Relaxed structures: amorphous Al0.9In0.1O1.5 on 4H-SiC

The learned potential PET-MAD made the insulator by melting and quenching. DFT then relaxed each cell, the stacks only partly.

A periodic stack with two interfaces, and hydrogen caps where the channel is cut (Al41C120H24In5O81Si120), relaxed in r2SCAN:
391
Lattice="9.2284 5.328 0 -9.2284 5.328 0 0 0 44.815" pbc="T T T"
Si -9.193 5.337 -0.004
Si -6.161 5.329 0.002
Si 6.163 5.365 0.032
Si -4.594 7.991 0.009
Si 3.095 5.285 0.122
Si 1.499 8.001 0.06
Si 4.607 7.991 0.082
C -3.058 1.813 0.609
C 0.008 1.797 0.566
C -4.625 4.433 0.65
C -1.547 4.437 0.594
C 1.522 4.438 0.582
C 7.698 4.45 0.586
C -6.144 7.105 0.616
C -3.063 7.084 0.561
C -0.034 7.104 0.591
C -7.685 4.44 0.656
C 4.64 4.438 0.673
C 3.071 7.084 0.651
Si -3.066 1.789 2.51
Si 0.001 1.784 2.48
Si -7.69 4.441 2.523
Si -4.613 4.44 2.524
Si -1.54 4.438 2.488
Si 1.529 4.436 2.498
Si 4.621 4.436 2.538
Si -6.153 7.102 2.502
Si -3.069 7.096 2.48
Si -0.015 7.102 2.492
Si 3.075 7.1 2.54
Si -1.535 9.765 2.491
C -1.538 0.888 3.142
C 1.538 0.888 3.142
C -6.152 3.552 3.142
C -3.076 3.552 3.142
C 0 3.552 3.142
C 3.076 3.552 3.142
C 6.152 3.552 3.142
C -4.614 6.216 3.142
C -1.538 6.216 3.142
C 1.538 6.216 3.142
C 4.614 6.216 3.142
C 0 8.88 3.142
Si -1.538 0.888 5.036
Si 1.538 0.888 5.036
Si -6.152 3.552 5.036
Si -3.076 3.552 5.036
Si 0 3.552 5.036
Si 3.076 3.552 5.036
Si 6.152 3.552 5.036
Si -4.614 6.216 5.036
Si -1.538 6.216 5.036
Si 1.538 6.216 5.036
Si 4.614 6.216 5.036
Si 0 8.88 5.036
C -3.076 1.776 5.666
C 0 1.776 5.666
C 3.076 1.776 5.666
C -7.69 4.44 5.666
C -4.614 4.44 5.666
C -1.538 4.44 5.666
C 1.538 4.44 5.666
C 4.614 4.44 5.666
C 7.69 4.44 5.666
C -3.076 7.104 5.666
C 0 7.104 5.666
C 3.076 7.104 5.666
Si -3.076 1.776 7.554
Si 0 1.776 7.554
Si 3.076 1.776 7.554
Si -7.69 4.44 7.554
Si -4.614 4.44 7.554
Si -1.538 4.44 7.554
Si 1.538 4.44 7.554
Si 4.614 4.44 7.554
Si 7.69 4.44 7.554
Si -3.076 7.104 7.554
Si 0 7.104 7.554
Si 3.076 7.104 7.554
C 0 0 8.178
C -4.614 2.664 8.178
C -1.538 2.664 8.178
C 1.538 2.664 8.178
C 4.614 2.664 8.178
C -6.152 5.328 8.178
C -3.076 5.328 8.178
C 0 5.328 8.178
C 3.076 5.328 8.178
C 6.152 5.328 8.178
C -1.538 7.992 8.178
C 1.538 7.992 8.178
Si 0 0 10.071
Si -4.614 2.664 10.071
Si -1.538 2.664 10.071
Si 1.538 2.664 10.071
Si 4.614 2.664 10.071
Si -6.152 5.328 10.071
Si -3.076 5.328 10.071
Si 0 5.328 10.071
Si 3.076 5.328 10.071
Si 6.152 5.328 10.071
Si -1.538 7.992 10.071
Si 1.538 7.992 10.071
C -3.076 1.776 10.702
C 0 1.776 10.702
C 3.076 1.776 10.702
C -7.69 4.44 10.702
C -4.614 4.44 10.702
C -1.538 4.44 10.702
C 1.538 4.44 10.702
C 4.614 4.44 10.702
C 7.69 4.44 10.702
C -3.076 7.104 10.702
C 0 7.104 10.702
C 3.076 7.104 10.702
H -3.076 1.776 11.772
H 0 1.776 11.772
H 3.076 1.776 11.772
H -7.69 4.44 11.772
H -4.614 4.44 11.772
H -1.538 4.44 11.772
H 1.538 4.44 11.772
H 4.614 4.44 11.772
H 7.69 4.44 11.772
H -3.076 7.104 11.772
H 0 7.104 11.772
H 3.076 7.104 11.772
H -3.076 1.776 15.632
H 0 1.776 15.632
H 3.076 1.776 15.632
H -7.69 4.44 15.632
H -4.614 4.44 15.632
H -1.538 4.44 15.632
H 1.538 4.44 15.632
H 4.614 4.44 15.632
H 7.69 4.44 15.632
H -3.076 7.104 15.632
H 0 7.104 15.632
H 3.076 7.104 15.632
C -3.076 1.776 16.702
C 0 1.776 16.702
C 3.076 1.776 16.702
C -7.69 4.44 16.702
C -4.614 4.44 16.702
C -1.538 4.44 16.702
C 1.538 4.44 16.702
C 4.614 4.44 16.702
C 7.69 4.44 16.702
C -3.076 7.104 16.702
C 0 7.104 16.702
C 3.076 7.104 16.702
Si 0 0 17.333
Si -4.614 2.664 17.333
Si -1.538 2.664 17.333
Si 1.538 2.664 17.333
Si 4.614 2.664 17.333
Si -6.152 5.328 17.333
Si -3.076 5.328 17.333
Si 0 5.328 17.333
Si 3.076 5.328 17.333
Si 6.152 5.328 17.333
Si -1.538 7.992 17.333
Si 1.538 7.992 17.333
C 0 0 19.227
C -4.614 2.664 19.227
C -1.538 2.664 19.227
C 1.538 2.664 19.227
C 4.614 2.664 19.227
C -6.152 5.328 19.227
C -3.076 5.328 19.227
C 0 5.328 19.227
C 3.076 5.328 19.227
C 6.152 5.328 19.227
C -1.538 7.992 19.227
C 1.538 7.992 19.227
Si -3.076 1.776 19.85
Si 0 1.776 19.85
Si 3.076 1.776 19.85
Si -7.69 4.44 19.85
Si -4.614 4.44 19.85
Si -1.538 4.44 19.85
Si 1.538 4.44 19.85
Si 4.614 4.44 19.85
Si 7.69 4.44 19.85
Si -3.076 7.104 19.85
Si 0 7.104 19.85
Si 3.076 7.104 19.85
C -3.076 1.776 21.738
C 0 1.776 21.738
C 3.076 1.776 21.738
C -7.69 4.44 21.738
C -4.614 4.44 21.738
C -1.538 4.44 21.738
C 1.538 4.44 21.738
C 4.614 4.44 21.738
C 7.69 4.44 21.738
C -3.076 7.104 21.738
C 0 7.104 21.738
C 3.076 7.104 21.738
Si -1.538 0.888 22.369
Si 1.538 0.888 22.369
Si -6.152 3.552 22.369
Si -3.076 3.552 22.369
Si 0 3.552 22.369
Si 3.076 3.552 22.369
Si 6.152 3.552 22.369
Si -4.614 6.216 22.369
Si -1.538 6.216 22.369
Si 1.538 6.216 22.369
Si 4.614 6.216 22.369
Si 0 8.88 22.369
C -1.538 0.888 24.262
C 1.538 0.888 24.262
C -6.152 3.552 24.262
C -3.076 3.552 24.262
C 0 3.552 24.262
C 3.076 3.552 24.262
C 6.152 3.552 24.262
C -4.614 6.216 24.262
C -1.538 6.216 24.262
C 1.538 6.216 24.262
C 4.614 6.216 24.262
C 0 8.88 24.262
Si 0.001 1.778 24.883
Si 3.079 1.778 24.874
Si -7.686 4.439 24.873
Si -4.617 4.443 24.896
Si 1.539 4.446 24.886
Si 4.611 4.437 24.9
Si -3.075 7.093 24.938
Si 0.004 7.095 24.909
Si 3.072 7.101 24.871
Si 6.152 7.101 24.87
Si -1.543 9.764 24.882
Si -1.542 4.445 24.951
C 3.078 1.786 26.74
C 6.146 7.093 26.741
C 0.008 1.777 26.776
C -7.682 4.44 26.76
C -4.642 4.436 26.795
C 4.608 4.439 26.817
C 1.545 4.454 26.751
C 0.018 7.083 26.808
C 3.076 7.101 26.76
C -1.548 9.756 26.767
C -1.55 4.436 26.917
C -3.081 7.077 26.894
Si 4.612 7.979 27.323
Si 0.001 10.65 27.319
Si -1.542 2.621 27.414
Si 1.551 2.695 27.36
Si 4.591 2.658 27.429
Si 3.056 5.341 27.41
Si 6.157 5.32 27.384
Si -6.172 5.37 27.384
Si -1.514 7.97 27.443
Si 1.561 7.991 27.369
Si 0.044 5.303 27.527
Si -3.139 5.278 27.586
O -1.663 2.307 29.019
O 1.644 2.775 28.971
O -6.171 5.581 29.047
O 4.621 7.85 28.996
O 0.067 10.474 28.966
O 4.409 2.674 29.083
O 0.281 5.239 29.123
O 6.123 5.402 29.065
O 3.019 5.511 29.078
O -1.314 8.056 29.055
O 1.64 8.085 29.065
O -3.453 5.108 29.194
Al 0.093 8.82 29.717
Al 6.06 7.072 29.888
Al 2.843 1.965 30.061
Al 3.176 7.264 30.148
Al -4.915 4.978 30.196
Al 1.602 4.854 30.266
In 4.881 4.216 30.438
In -0.435 0.993 30.623
O 4.685 6.398 30.978
O -5.682 3.576 31.084
O 2.903 3.59 31.057
O 1.416 1.534 31.169
O 1.95 6.45 31.181
O -5.182 6.383 31.284
O -0.199 9.469 31.307
O -2.131 1.954 31.386
O 0.737 4.467 31.924
O 6.113 4.451 32.137
Al 1.462 2.901 32.317
Al 0.997 6.127 32.683
Al 5.213 6.087 32.666
O -0.714 6.787 32.782
Al -0.269 8.528 32.779
Al 3.061 8.72 32.809
Al -1.778 2.771 32.978
Al -5.305 6.578 33.05
O 1.409 8.157 33.152
O -0.077 2.263 33.255
O -2.23 4.406 33.258
O 3.882 7.274 33.394
O 2.44 2.149 33.647
O -5.644 4.907 33.647
O -3.648 7.245 33.619
Al -2.099 6.067 33.721
O 4.434 4.841 33.794
O 6.429 6.826 33.776
Al 5.97 3.748 33.858
O -1.223 9.178 34.109
O 1.687 5.566 34.395
Al 3.426 6.054 34.58
Al 0.841 1.6 34.652
O -7.81 5.274 35.164
Al 6.564 6.179 35.392
O -1.723 6.452 35.411
O -0.866 0.776 35.53
Al -5.915 4.944 35.453
Al -0.172 9.791 35.461
O 6.048 4.467 35.719
Al 1.336 4.495 35.826
O 0.542 2.893 35.907
O -4.111 4.532 35.928
O 4.38 6.441 36.059
O -5.651 6.563 36.225
O 3.01 4.132 36.342
O 3.039 8.681 36.285
O -2.642 2.152 36.563
Al -4.332 2.892 36.608
O 0.224 8.471 36.641
Al -0.596 6.813 36.725
Al 4.656 4.739 36.895
In -3.531 6.306 36.861
Al -0.871 2.054 37.041
O 0.554 5.474 37.053
Al 3.125 2.58 37.238
Al 1.815 8.749 37.518
O 4.742 2.969 37.9
O -0.187 0.766 38.018
O -1.803 6.73 37.962
O -1.266 3.309 38.335
O 1.862 2.58 38.443
O -4.291 3.204 38.455
O -6.832 4.93 38.46
O 4.65 5.234 38.588
O 2.054 7.565 38.746
Al 1.253 0.96 38.89
In 0.348 4.429 39.008
O -3.913 5.776 38.958
Al -5.204 4.656 39.236
Al -2.633 3.314 39.478
Al 4.906 3.663 39.671
Al -2.221 6.314 39.655
In 4.129 6.889 39.679
O -0.238 6.265 39.926
Al 1.108 7.341 40.237
O -2.743 7.952 40.312
O -3.114 1.972 40.497
O -2.105 4.643 40.564
O 1.301 0.956 40.679
O 3.347 3.215 40.8
O -5.188 4.021 40.819
O 0.378 3.574 40.906
O 0.288 8.727 40.912
O 5.101 4.912 41.03
O 2.579 6.694 41.029
O 7.822 5.079 41.154
Al 1.757 2.568 41.407
Al -1.518 8.628 41.444
Al 6.438 5.994 41.64
Al 0.341 10.409 41.57
Al -0.984 4.161 42.032
Al 4.083 4.084 42.237
Al -4.741 4.402 42.46
Al 2.934 7.033 42.693
O -1.514 2.767 43.036
O 1.727 2.711 43.119
O -3.239 5.053 43.128
O -0.18 5.273 43.111
O -1.565 8.086 43.07
O 4.659 2.825 43.218
O -6.056 5.257 43.195
O 3.217 5.345 43.224
O -9.007 5.358 43.22
O 6.06 5.523 43.245
O 4.387 8.007 43.177
O 1.586 7.893 43.258
Si -1.521 2.688 44.703
Si 1.571 2.657 44.742
Si -0.039 5.333 44.736
Si -1.55 8.012 44.7
Si -3.094 5.292 44.764

A periodic stack with two interfaces, and hydrogen caps where the channel is cut (Al41C120H24In5O81Si120), relaxed in r2SCAN:
391
Lattice="9.2284 5.328 0 -9.2284 5.328 0 0 0 44.9553" pbc="T T T"
Si -1.54 8.043 0.032
Si 6.174 5.34 0.133
Si 3.074 5.313 0.175
C -4.629 4.406 0.536
C 0.033 7.153 0.545
C 0.028 1.789 0.55
C 3.089 1.787 0.582
C -7.692 4.441 0.563
C -1.551 4.451 0.59
C 1.476 4.473 0.607
C -3.071 7.127 0.621
C -3.047 1.788 0.684
C 4.63 4.455 0.711
C 3.099 7.104 0.657
C -1.514 9.779 0.673
Si -3.074 1.784 2.543
Si 0.008 1.777 2.488
Si -4.617 4.429 2.486
Si -1.537 4.441 2.489
Si 1.512 4.444 2.511
Si -6.15 7.103 2.495
Si -3.076 7.109 2.512
Si 0.01 7.112 2.483
Si 3.081 7.11 2.535
Si -1.528 9.766 2.543
Si 1.533 9.765 2.488
Si 4.621 4.439 2.56
C -1.538 0.888 3.142
C 1.538 0.888 3.142
C -6.152 3.552 3.142
C -3.076 3.552 3.142
C 0 3.552 3.142
C 3.076 3.552 3.142
C 6.152 3.552 3.142
C -4.614 6.216 3.142
C -1.538 6.216 3.142
C 1.538 6.216 3.142
C 4.614 6.216 3.142
C 0 8.88 3.142
Si -1.538 0.888 5.036
Si 1.538 0.888 5.036
Si -6.152 3.552 5.036
Si -3.076 3.552 5.036
Si 0 3.552 5.036
Si 3.076 3.552 5.036
Si 6.152 3.552 5.036
Si -4.614 6.216 5.036
Si -1.538 6.216 5.036
Si 1.538 6.216 5.036
Si 4.614 6.216 5.036
Si 0 8.88 5.036
C -3.076 1.776 5.666
C 0 1.776 5.666
C 3.076 1.776 5.666
C -7.69 4.44 5.666
C -4.614 4.44 5.666
C -1.538 4.44 5.666
C 1.538 4.44 5.666
C 4.614 4.44 5.666
C 7.69 4.44 5.666
C -3.076 7.104 5.666
C 0 7.104 5.666
C 3.076 7.104 5.666
Si -3.076 1.776 7.554
Si 0 1.776 7.554
Si 3.076 1.776 7.554
Si -7.69 4.44 7.554
Si -4.614 4.44 7.554
Si -1.538 4.44 7.554
Si 1.538 4.44 7.554
Si 4.614 4.44 7.554
Si 7.69 4.44 7.554
Si -3.076 7.104 7.554
Si 0 7.104 7.554
Si 3.076 7.104 7.554
C 0 0 8.178
C -4.614 2.664 8.178
C -1.538 2.664 8.178
C 1.538 2.664 8.178
C 4.614 2.664 8.178
C -6.152 5.328 8.178
C -3.076 5.328 8.178
C 0 5.328 8.178
C 3.076 5.328 8.178
C 6.152 5.328 8.178
C -1.538 7.992 8.178
C 1.538 7.992 8.178
Si 0 0 10.071
Si -4.614 2.664 10.071
Si -1.538 2.664 10.071
Si 1.538 2.664 10.071
Si 4.614 2.664 10.071
Si -6.152 5.328 10.071
Si -3.076 5.328 10.071
Si 0 5.328 10.071
Si 3.076 5.328 10.071
Si 6.152 5.328 10.071
Si -1.538 7.992 10.071
Si 1.538 7.992 10.071
C -3.076 1.776 10.702
C 0 1.776 10.702
C 3.076 1.776 10.702
C -7.69 4.44 10.702
C -4.614 4.44 10.702
C -1.538 4.44 10.702
C 1.538 4.44 10.702
C 4.614 4.44 10.702
C 7.69 4.44 10.702
C -3.076 7.104 10.702
C 0 7.104 10.702
C 3.076 7.104 10.702
H -3.076 1.776 11.772
H 0 1.776 11.772
H 3.076 1.776 11.772
H -7.69 4.44 11.772
H -4.614 4.44 11.772
H -1.538 4.44 11.772
H 1.538 4.44 11.772
H 4.614 4.44 11.772
H 7.69 4.44 11.772
H -3.076 7.104 11.772
H 0 7.104 11.772
H 3.076 7.104 11.772
H -3.076 1.776 15.632
H 0 1.776 15.632
H 3.076 1.776 15.632
H -7.69 4.44 15.632
H -4.614 4.44 15.632
H -1.538 4.44 15.632
H 1.538 4.44 15.632
H 4.614 4.44 15.632
H 7.69 4.44 15.632
H -3.076 7.104 15.632
H 0 7.104 15.632
H 3.076 7.104 15.632
C -3.076 1.776 16.702
C 0 1.776 16.702
C 3.076 1.776 16.702
C -7.69 4.44 16.702
C -4.614 4.44 16.702
C -1.538 4.44 16.702
C 1.538 4.44 16.702
C 4.614 4.44 16.702
C 7.69 4.44 16.702
C -3.076 7.104 16.702
C 0 7.104 16.702
C 3.076 7.104 16.702
Si 0 0 17.333
Si -4.614 2.664 17.333
Si -1.538 2.664 17.333
Si 1.538 2.664 17.333
Si 4.614 2.664 17.333
Si -6.152 5.328 17.333
Si -3.076 5.328 17.333
Si 0 5.328 17.333
Si 3.076 5.328 17.333
Si 6.152 5.328 17.333
Si -1.538 7.992 17.333
Si 1.538 7.992 17.333
C 0 0 19.227
C -4.614 2.664 19.227
C -1.538 2.664 19.227
C 1.538 2.664 19.227
C 4.614 2.664 19.227
C -6.152 5.328 19.227
C -3.076 5.328 19.227
C 0 5.328 19.227
C 3.076 5.328 19.227
C 6.152 5.328 19.227
C -1.538 7.992 19.227
C 1.538 7.992 19.227
Si -3.076 1.776 19.85
Si 0 1.776 19.85
Si 3.076 1.776 19.85
Si -7.69 4.44 19.85
Si -4.614 4.44 19.85
Si -1.538 4.44 19.85
Si 1.538 4.44 19.85
Si 4.614 4.44 19.85
Si 7.69 4.44 19.85
Si -3.076 7.104 19.85
Si 0 7.104 19.85
Si 3.076 7.104 19.85
C -3.076 1.776 21.738
C 0 1.776 21.738
C 3.076 1.776 21.738
C -7.69 4.44 21.738
C -4.614 4.44 21.738
C -1.538 4.44 21.738
C 1.538 4.44 21.738
C 4.614 4.44 21.738
C 7.69 4.44 21.738
C -3.076 7.104 21.738
C 0 7.104 21.738
C 3.076 7.104 21.738
Si -1.538 0.888 22.369
Si 1.538 0.888 22.369
Si -6.152 3.552 22.369
Si -3.076 3.552 22.369
Si 0 3.552 22.369
Si 3.076 3.552 22.369
Si 6.152 3.552 22.369
Si -4.614 6.216 22.369
Si -1.538 6.216 22.369
Si 1.538 6.216 22.369
Si 4.614 6.216 22.369
Si 0 8.88 22.369
C -1.538 0.888 24.262
C 1.538 0.888 24.262
C -6.152 3.552 24.262
C -3.076 3.552 24.262
C 0 3.552 24.262
C 3.076 3.552 24.262
C 6.152 3.552 24.262
C -4.614 6.216 24.262
C -1.538 6.216 24.262
C 1.538 6.216 24.262
C 4.614 6.216 24.262
C 0 8.88 24.262
Si -0.001 1.771 24.881
Si -4.62 4.432 24.901
Si -1.538 4.449 24.887
Si 1.532 4.432 24.924
Si 4.607 4.432 24.892
Si -6.155 7.101 24.887
Si -3.081 7.12 24.898
Si -0.006 7.098 24.92
Si 3.088 7.104 24.913
Si 6.15 7.1 24.892
Si -1.535 9.756 24.897
Si 1.529 9.767 24.909
C -0.021 1.76 26.758
C -4.628 4.423 26.785
C 4.584 4.419 26.773
C -1.556 4.465 26.772
C -6.171 7.078 26.759
C -3.099 7.146 26.789
C -0.011 7.083 26.831
C 3.106 7.097 26.814
C 6.159 7.081 26.785
C -1.546 9.733 26.779
C 1.505 9.757 26.805
C 1.516 4.404 26.853
Si -1.544 2.688 27.309
Si -3.113 5.369 27.345
Si 1.519 2.582 27.423
Si 4.553 2.649 27.411
Si -6.174 5.302 27.414
Si 3.065 5.318 27.429
Si 6.14 5.28 27.365
Si 9.178 5.309 27.433
Si 1.55 7.972 27.4
Si -4.567 2.664 27.478
Si -0.017 5.314 27.488
Si -1.546 7.982 27.481
O -3.145 5.567 28.926
O -1.439 2.78 28.98
O 6.065 5.126 28.967
O -6.192 5.377 29.019
O 1.626 7.92 28.994
O 1.446 2.246 29.073
O 4.263 2.649 29.111
O -4.323 2.7 29.115
O -0.044 5.28 29.145
O 3.089 5.268 29.062
O 8.979 5.432 29.071
O -1.558 7.993 29.134
Al -0.267 1.661 29.851
Al 3.815 4.12 30.104
Al -6.209 6.74 30.085
Al -2.985 2.746 30.257
Al -0.58 4.408 30.511
Al 6.691 5.131 30.55
Al -3.194 5.786 30.576
Al 2.06 7.517 30.553
Al -1.138 7.956 30.793
O -1.984 1.399 30.895
O -2.289 4.298 30.938
O 0.065 2.89 31.131
O 2.949 3.019 31.242
O 5.089 4.62 31.222
O -4.82 5.766 31.194
O 0.402 7.486 31.4
O 2.442 8.987 31.439
O -7.599 6.189 31.573
O 2.594 6.208 31.642
O -1.49 9.475 31.619
O -2.366 6.919 31.683
O -4.107 2.825 31.838
Al -5.195 4.186 31.871
Al 1.492 2.531 32.049
O -0.116 5.041 32.21
Al 1.076 6.267 32.45
Al -7.534 4.772 32.592
Al 4.964 4.571 32.923
Al -3.471 2.157 33.335
Al -0.613 3.917 33.446
O -5.929 4.739 33.437
O 6.169 5.772 33.431
Al -2.696 7.028 33.449
O 0.83 2.878 33.701
O -3.767 8.413 33.774
In -1.457 9.698 33.77
O -2.157 3.206 33.862
O 0.601 10.04 33.951
O 3.677 4.774 34.09
O 1.41 6.48 34.174
O -3.465 5.667 34.346
O -1.22 7.552 34.263
O 4.353 7.591 34.465
Al 3.114 6.349 34.614
Al -5.218 5.652 34.694
O 3.13 1.843 34.757
O -0.81 4.993 34.871
Al 4.038 3.366 35.184
Al 1.542 2.482 35.285
Al -2.445 4.489 35.348
Al -0.012 6.603 35.278
O 7.702 4.933 35.829
O 2.275 3.845 36.071
In 0.527 9.977 36.16
O 0.55 1.451 36.297
O -2.85 2.984 36.303
O -5.256 4.915 36.299
O 0.634 7.955 36.328
O 3.159 6.372 36.397
In -1.562 1.474 36.602
O 4.92 3.032 36.605
In 4.331 8.054 36.684
O -2.569 5.432 37.037
O 0.344 5.642 37.01
Al 2.119 5.171 37.276
Al -4.238 5.402 37.712
Al -1.083 5.34 38.046
Al 0.607 7.607 38.087
Al 4.556 3.177 38.254
O 0.551 9.42 38.415
O -4.533 3.823 38.484
O 3.229 4.365 38.535
O -1.819 1.125 38.642
O 1.906 6.586 38.739
O -0.983 7.022 38.797
O -4.556 6.748 38.87
O -0.919 3.906 38.967
O 5.986 3.821 39.19
O 4.759 6.578 39.262
Al 6.171 5.58 39.559
Al 3.202 5.82 39.625
Al -1.283 2.446 39.796
Al -1.988 8.019 39.858
Al 0.276 10.208 39.968
Al -4.41 3.122 40.106
O 0.008 1.338 40.426
Al -4.581 6.46 40.718
O -2.786 2.739 40.81
O -0.944 9.123 40.783
O -4.83 4.74 40.99
O -7.557 4.754 40.984
O -2.764 6.897 41.021
O 3.391 7.804 41.062
O 3.32 2.228 41.2
O 3.196 5.175 41.245
O 6.651 5.624 41.243
Al -6.277 4.036 41.926
In 1.449 1.243 42.011
Al -2.87 1.712 42.394
Al 3.268 3.673 42.376
Al 7.609 4.508 42.398
Al 3.184 6.662 42.439
Al -1.891 6.443 42.582
O -6.304 5.294 43.248
O 9.085 5.275 43.23
O -0.4 5.666 43.215
O 2.054 7.949 43.218
O -1.646 2.561 43.306
O 1.716 2.885 43.252
O 4.582 2.97 43.342
O -3.13 5.505 43.326
O 4.73 7.511 43.262
O -1.644 8.148 43.278
O 3.068 5.246 43.504
O 6.373 5.389 43.471
Si -0.086 5.399 44.821
Si -1.538 2.671 44.92
Si 1.563 2.721 44.934
Si 4.631 2.721 44.938
Si -6.164 5.334 44.897
Si -3.101 5.341 44.935
Si 9.216 5.329 44.906
Si 4.659 7.907 44.947
Si 1.626 7.997 44.868
